Relaxed structures: P63/mmc MoTe2(0001) on P42/mmc PtS(100)

4 cells of MoTe2(0001) on 2 of PtS(100), with [11-20] along [010]; the film is strained by −0.3% and −2.0% in the plane and +1.0% along its normal. The learned potential PET-MAD placed the film on the substrate, for up to three pairs of terminations. DFT then relaxed up to 6 Å on each side of the interface, with the rest of the substrate held and the rest of the film rigid, and the same atoms of each slab alone.

The interface (16 Mo, 28 Pt, 28 S and 32 Te atoms), relaxed in r2SCAN+rVV10:
104
Lattice="3.4764 0 0 0 12.2425 0 0 0 64" pbc="T T F"
Pt 3.421 9.178 6.568
S 3.47 1.526 7.978
S 3.47 4.583 7.972
Pt 1.732 0.006 8.136
Pt 1.733 6.104 8.131
S 3.47 7.591 8.133
S 3.471 10.763 8.132
Pt 3.473 3.057 9.702
Pt 0 9.179 9.802
Pt 1.74 0.011 11.5
S 0.001 1.541 11.467
S 0.003 4.578 11.465
Pt 1.74 6.108 11.5
S 0.001 7.633 11.518
S 0.002 10.728 11.516
Pt 0 3.061 13.216
Pt 0 9.182 13.216
Pt 1.738 0 14.954
S 0 1.53 14.954
S 0 4.591 14.954
Pt 1.738 6.121 14.954
S 0 7.652 14.954
S 0 10.712 14.954
Pt 0 3.061 16.692
Pt 0 9.182 16.692
Pt 1.738 0 18.43
S 0 1.53 18.43
S 0 4.591 18.43
Pt 1.738 6.121 18.43
S 0 7.652 18.43
S 0 10.712 18.43
Pt 0 3.061 20.168
Pt 0 9.182 20.168
Pt 1.738 0 21.907
S 0 1.53 21.907
S 0 4.591 21.907
Pt 1.738 6.121 21.907
S 0 7.652 21.907
S 0 10.712 21.907
Pt 0 3.061 23.645
Pt 0 9.182 23.645
S 0.053 1.513 25.344
S 3.421 4.616 25.338
Pt 1.679 6.141 25.378
S 3.421 7.677 25.417
S 0.053 10.697 25.41
Pt 1.794 12.231 25.374
Pt 3.472 3.07 27.049
Pt 3.471 9.193 27.192
S 0.139 1.532 28.743
S 3.321 4.619 28.728
Pt 1.577 6.112 28.738
Pt 1.88 0.039 28.753
S 3.32 7.647 28.902
S 0.137 10.744 28.903
Pt 3.464 3.086 30.425
Te 0.842 7.706 32.388
Te 2.519 10.75 32.392
Te 0.774 1.613 32.498
Te 2.647 4.639 32.451
Mo 0.881 5.686 34.237
Mo 2.568 8.725 34.212
Mo 0.775 11.766 34.228
Mo 2.521 2.638 34.302
Te 0.835 7.72 36.033
Te 2.525 10.746 36.034
Te 0.781 1.556 36.074
Te 2.604 4.682 36.069
Te 2.553 2.627 39.565
Te 0.815 5.687 39.565
Te 2.553 8.748 39.565
Te 0.815 11.809 39.565
Mo 0.815 1.599 41.374
Mo 2.553 4.659 41.374
Mo 0.815 7.72 41.374
Mo 2.553 10.781 41.374
Te 2.552 2.627 43.185
Te 0.814 5.687 43.185
Te 2.552 8.748 43.185
Te 0.814 11.809 43.185
Te 0.811 1.599 46.756
Te 2.549 4.66 46.756
Te 0.811 7.721 46.756
Te 2.549 10.781 46.756
Mo 2.55 2.627 48.565
Mo 0.811 5.688 48.565
Mo 2.55 8.749 48.565
Mo 0.811 11.809 48.565
Te 0.813 1.599 50.374
Te 2.551 4.66 50.374
Te 0.813 7.721 50.374
Te 2.551 10.781 50.374
Te 2.558 2.642 53.871
Te 0.82 5.703 53.871
Te 2.558 8.763 53.871
Te 0.82 11.824 53.871
Mo 0.819 1.615 55.679
Mo 2.557 4.676 55.679
Mo 0.819 7.736 55.679
Mo 2.557 10.797 55.679
Te 2.558 2.642 57.483
Te 0.82 5.703 57.483
Te 2.558 8.763 57.483
Te 0.82 11.824 57.483

The strained slab of P63/mmc MoTe2(0001) alone (16 Mo and 32 Te atoms), relaxed in r2SCAN+rVV10:
48
Lattice="3.4764 0 0 0 12.2425 0 0 0 38.4" pbc="T T F"
Te 0.791 1.597 6.69
Te 2.528 4.658 6.69
Te 0.79 7.719 6.688
Te 2.529 10.78 6.69
Mo 2.527 2.625 8.493
Mo 0.787 5.687 8.491
Mo 2.526 8.746 8.491
Mo 0.788 11.807 8.492
Te 0.789 1.596 10.301
Te 2.526 4.658 10.3
Te 0.787 7.72 10.299
Te 2.527 10.778 10.3
Te 2.534 2.646 13.793
Te 0.796 5.707 13.793
Te 2.534 8.767 13.793
Te 0.796 11.828 13.793
Mo 0.796 1.618 15.603
Mo 2.534 4.679 15.603
Mo 0.796 7.739 15.603
Mo 2.534 10.8 15.603
Te 2.533 2.646 17.414
Te 0.795 5.707 17.414
Te 2.533 8.768 17.414
Te 0.795 11.828 17.414
Te 0.792 1.619 20.985
Te 2.53 4.679 20.985
Te 0.792 7.74 20.985
Te 2.53 10.801 20.985
Mo 2.53 2.647 22.794
Mo 0.792 5.707 22.794
Mo 2.53 8.768 22.794
Mo 0.792 11.829 22.794
Te 0.794 1.619 24.603
Te 2.532 4.68 24.603
Te 0.794 7.74 24.603
Te 2.532 10.801 24.603
Te 2.539 2.662 28.1
Te 0.801 5.722 28.1
Te 2.539 8.783 28.1
Te 0.801 11.843 28.1
Mo 0.8 1.634 29.908
Mo 2.538 4.695 29.908
Mo 0.8 7.756 29.908
Mo 2.538 10.816 29.908
Te 2.539 2.662 31.712
Te 0.801 5.722 31.712
Te 2.539 8.783 31.712
Te 0.801 11.843 31.712

The interface (16 Mo, 28 Pt, 28 S and 32 Te atoms), relaxed in r2SCAN+rVV10:
104
Lattice="3.4764 0 0 0 12.2425 0 0 0 67.2" pbc="T T F"
S 3.447 1.509 7.51
S 3.447 10.701 7.489
Pt 1.708 12.226 7.591
Pt 3.46 2.962 9.228
Pt 3.459 9.265 9.224
S 3.469 1.513 10.941
S 3.475 4.598 10.896
Pt 1.737 6.119 10.938
S 3.475 7.639 10.901
S 3.47 10.718 10.935
Pt 1.732 12.237 10.899
Pt 3.472 3.064 12.645
Pt 3.473 9.176 12.645
Pt 1.738 0 14.375
S 0 1.53 14.375
S 0 4.591 14.375
Pt 1.738 6.121 14.375
S 0 7.652 14.375
S 0 10.712 14.375
Pt 0 3.061 16.114
Pt 0 9.182 16.114
Pt 1.738 0 17.852
S 0 1.53 17.852
S 0 4.591 17.852
Pt 1.738 6.121 17.852
S 0 7.652 17.852
S 0 10.712 17.852
Pt 0 3.061 19.59
Pt 0 9.182 19.59
Pt 1.738 0 21.328
S 0 1.53 21.328
S 0 4.591 21.328
Pt 1.738 6.121 21.328
S 0 7.652 21.328
S 0 10.712 21.328
Pt 0 3.061 23.066
Pt 0 9.182 23.066
Pt 1.738 0 24.805
S 0 1.53 24.805
S 0 4.591 24.805
Pt 1.738 6.121 24.805
S 0 7.652 24.805
S 0 10.712 24.805
Pt 0 3.066 26.544
Pt 0 9.18 26.542
Pt 1.739 0.006 28.17
S 0.001 10.742 28.247
S 0.001 1.514 28.257
S 0 4.596 28.275
S 0.001 7.658 28.279
Pt 1.739 6.126 28.429
Pt 0 3.122 29.941
Pt 0.001 9.144 29.937
Pt 1.739 6.139 31.434
S 0.001 4.613 31.597
S 0.001 7.669 31.606
Te 0.001 0.057 34.748
Te 1.739 3.124 34.759
Te 0 6.187 34.809
Te 1.739 9.239 34.764
Mo 1.739 1.087 36.559
Mo 0.001 4.14 36.58
Mo 1.739 7.219 36.597
Mo 0 10.272 36.569
Te 0.001 0.065 38.367
Te 1.739 3.11 38.381
Te 0 6.177 38.397
Te 1.739 9.258 38.386
Te 1.739 1.102 41.879
Te 0.001 4.162 41.879
Te 1.739 7.223 41.879
Te 0.001 10.284 41.879
Mo 0.001 0.074 43.689
Mo 1.739 3.135 43.689
Mo 0.001 6.195 43.689
Mo 1.739 9.256 43.689
Te 1.738 1.102 45.5
Te 0 4.163 45.5
Te 1.738 7.223 45.5
Te 0 10.284 45.5
Te 3.474 0.074 49.071
Te 1.735 3.135 49.071
Te 3.474 6.196 49.071
Te 1.735 9.256 49.071
Mo 1.736 1.103 50.88
Mo 3.474 4.163 50.88
Mo 1.736 7.224 50.88
Mo 3.474 10.284 50.88
Te 3.475 0.075 52.689
Te 1.737 3.135 52.689
Te 3.475 6.196 52.689
Te 1.737 9.257 52.689
Te 1.744 1.117 56.186
Te 0.006 4.178 56.186
Te 1.744 7.238 56.186
Te 0.006 10.299 56.186
Mo 0.005 0.09 57.994
Mo 1.743 3.151 57.994
Mo 0.005 6.211 57.994
Mo 1.743 9.272 57.994
Te 1.744 1.117 59.798
Te 0.006 4.178 59.798
Te 1.744 7.238 59.798
Te 0.006 10.299 59.798
